Relaxed structures from a DFT study of SiHCl3 adsorbed on Si/Ti-terminated Ti5Si3(0001)

They can include metastable forms and reference structures, such as a clean host or a free molecule. Learned potentials proposed many of the starting structures, and made any amorphous part.

A slab (Cl3HSi37Ti54, net moment 1.4 μB), relaxed in rev-vdW-DF2 with the first 48 atoms held:
95
Lattice="12.894 0 0 -6.447 11.1665 0 0 0 25" pbc="T T F"
Si 6.447 0.807 6
Si 2.525 1.458 6
Si 10.369 1.458 6
Ti 0 1.858 6
Ti 4.838 2.793 6
Ti 8.056 2.793 6
Si 0 4.529 6
Si 3.922 5.18 6
Si 8.972 5.18 6
Ti 6.447 5.58 6
Ti -1.609 6.515 6
Ti 1.609 6.515 6
Si 6.447 8.251 6
Si -2.525 8.902 6
Si 2.525 8.902 6
Ti 0 9.303 6
Ti -4.838 10.237 6
Ti 4.838 10.237 6
Ti 4.298 0 7.276
Ti 8.596 0 7.276
Ti -2.149 3.722 7.276
Ti 2.149 3.722 7.276
Ti -4.298 7.444 7.276
Ti 4.298 7.444 7.276
Ti 1.609 0.929 8.552
Ti 11.285 0.929 8.552
Ti 6.447 1.864 8.552
Si 3.922 2.264 8.552
Si 8.972 2.264 8.552
Si 0 2.915 8.552
Ti 4.838 4.651 8.552
Ti 8.056 4.651 8.552
Ti 0 5.586 8.552
Si -2.525 5.987 8.552
Si 2.525 5.987 8.552
Si 6.447 6.637 8.552
Ti -1.609 8.373 8.552
Ti 1.609 8.373 8.552
Ti 6.447 9.308 8.552
Si -3.922 9.709 8.552
Si 3.922 9.709 8.552
Si 0 10.36 8.552
Ti 4.298 0 9.829
Ti 8.596 0 9.829
Ti -2.149 3.722 9.829
Ti 2.149 3.722 9.829
Ti -4.298 7.444 9.829
Ti 4.298 7.444 9.829
Ti 0.008 1.808 11.04
Ti -1.577 6.531 11.03
Ti 0.002 9.267 11.031
Ti 4.885 10.256 11.04
Si 6.446 0.752 11.124
Si 2.553 1.473 11.079
Si 10.357 1.464 11.057
Ti 4.871 2.806 11.085
Ti 8.034 2.806 11.1
Si 3.891 5.198 11.107
Si 9.019 5.208 11.125
Ti 6.453 5.545 11.085
Ti 1.585 6.529 11.083
Si 6.448 8.219 11.079
Ti -4.867 10.255 11.069
Si -0.001 4.488 11.167
Si -2.551 8.917 11.151
Si 2.56 8.923 11.167
Ti 4.26 0.018 12.531
Ti 8.643 0.055 12.514
Ti 2.17 3.697 12.535
Ti 10.721 3.654 12.514
Ti 4.33 7.439 12.535
Ti 8.561 7.468 12.531
Ti 11.288 0.927 13.442
Ti 1.633 0.937 13.465
Ti 6.45 1.853 13.49
Ti 4.839 4.65 13.48
Ti 8.067 4.653 13.49
Si -2.533 5.981 13.505
Ti 6.452 9.284 13.465
Si 0 10.369 13.505
Si 0.006 2.85 13.586
Si 2.525 5.986 13.631
Ti -1.6 8.368 13.645
Si 3.983 9.736 13.586
Si 3.965 2.285 13.704
Si 8.931 2.288 13.749
Ti -0.006 5.554 13.673
Si 6.45 6.59 13.704
Ti 1.635 8.395 13.675
Si -3.959 9.73 13.655
Si 0.183 7.335 15.718
Cl -0.482 4.99 15.959
Cl 1.89 9.089 15.957
Cl -1.712 8.429 16.156
H 0.599 7.102 17.117

A slab (Cl3HSi37Ti54, net moment 2.6 μB), relaxed in rev-vdW-DF2 with the first 48 atoms held:
95
Lattice="12.894 0 0 -6.447 11.1665 0 0 0 25" pbc="T T F"
Si 6.447 0.807 6
Si 2.525 1.458 6
Si 10.369 1.458 6
Ti 0 1.858 6
Ti 4.838 2.793 6
Ti 8.056 2.793 6
Si 0 4.529 6
Si 3.922 5.18 6
Si 8.972 5.18 6
Ti 6.447 5.58 6
Ti -1.609 6.515 6
Ti 1.609 6.515 6
Si 6.447 8.251 6
Si -2.525 8.902 6
Si 2.525 8.902 6
Ti 0 9.303 6
Ti -4.838 10.237 6
Ti 4.838 10.237 6
Ti 4.298 0 7.276
Ti 8.596 0 7.276
Ti -2.149 3.722 7.276
Ti 2.149 3.722 7.276
Ti -4.298 7.444 7.276
Ti 4.298 7.444 7.276
Ti 1.609 0.929 8.552
Ti 11.285 0.929 8.552
Ti 6.447 1.864 8.552
Si 3.922 2.264 8.552
Si 8.972 2.264 8.552
Si 0 2.915 8.552
Ti 4.838 4.651 8.552
Ti 8.056 4.651 8.552
Ti 0 5.586 8.552
Si -2.525 5.987 8.552
Si 2.525 5.987 8.552
Si 6.447 6.637 8.552
Ti -1.609 8.373 8.552
Ti 1.609 8.373 8.552
Ti 6.447 9.308 8.552
Si -3.922 9.709 8.552
Si 3.922 9.709 8.552
Si 0 10.36 8.552
Ti 4.298 0 9.829
Ti 8.596 0 9.829
Ti -2.149 3.722 9.829
Ti 2.149 3.722 9.829
Ti -4.298 7.444 9.829
Ti 4.298 7.444 9.829
Ti 4.865 2.811 11.016
Ti 6.448 5.529 11.046
Si 6.446 0.774 11.093
Si 2.571 1.486 11.124
Si 10.338 1.477 11.113
Ti 0.006 1.828 11.085
Ti 8.041 2.811 11.051
Si 0.001 4.503 11.08
Ti -1.566 6.54 11.053
Ti 1.579 6.537 11.075
Si 6.446 8.193 11.125
Si -2.541 8.916 11.07
Si 2.551 8.919 11.085
Ti 0.004 9.273 11.076
Ti 4.869 10.25 11.084
Ti -4.863 10.252 11.095
Si 3.893 5.197 11.154
Si 9.009 5.203 11.173
Ti -2.112 3.728 12.541
Ti 2.116 3.75 12.538
Ti -4.257 7.489 12.523
Ti 4.263 7.459 12.537
Ti -2.148 11.117 12.52
Ti 2.146 11.142 12.532
Ti 1.614 0.936 13.484
Ti 11.299 0.929 13.474
Ti 6.454 1.975 13.455
Si 3.915 2.251 13.521
Ti 0.002 5.563 13.469
Si 6.449 6.644 13.531
Ti -1.606 8.395 13.461
Ti 1.622 8.404 13.476
Ti 6.45 9.297 13.494
Si 8.992 2.245 13.612
Si -2.467 6.025 13.609
Si 0.005 2.874 13.71
Ti 4.835 4.654 13.65
Ti 8.068 4.654 13.693
Si 2.48 6.02 13.668
Si -3.958 9.74 13.723
Si 3.958 9.737 13.694
Si 0.003 10.354 13.679
H 5.978 1.814 15.228
Si 6.641 3.266 15.574
Cl 8.235 5.108 16.008
Cl 4.859 4.467 16.165
Cl 7.202 2.493 17.43
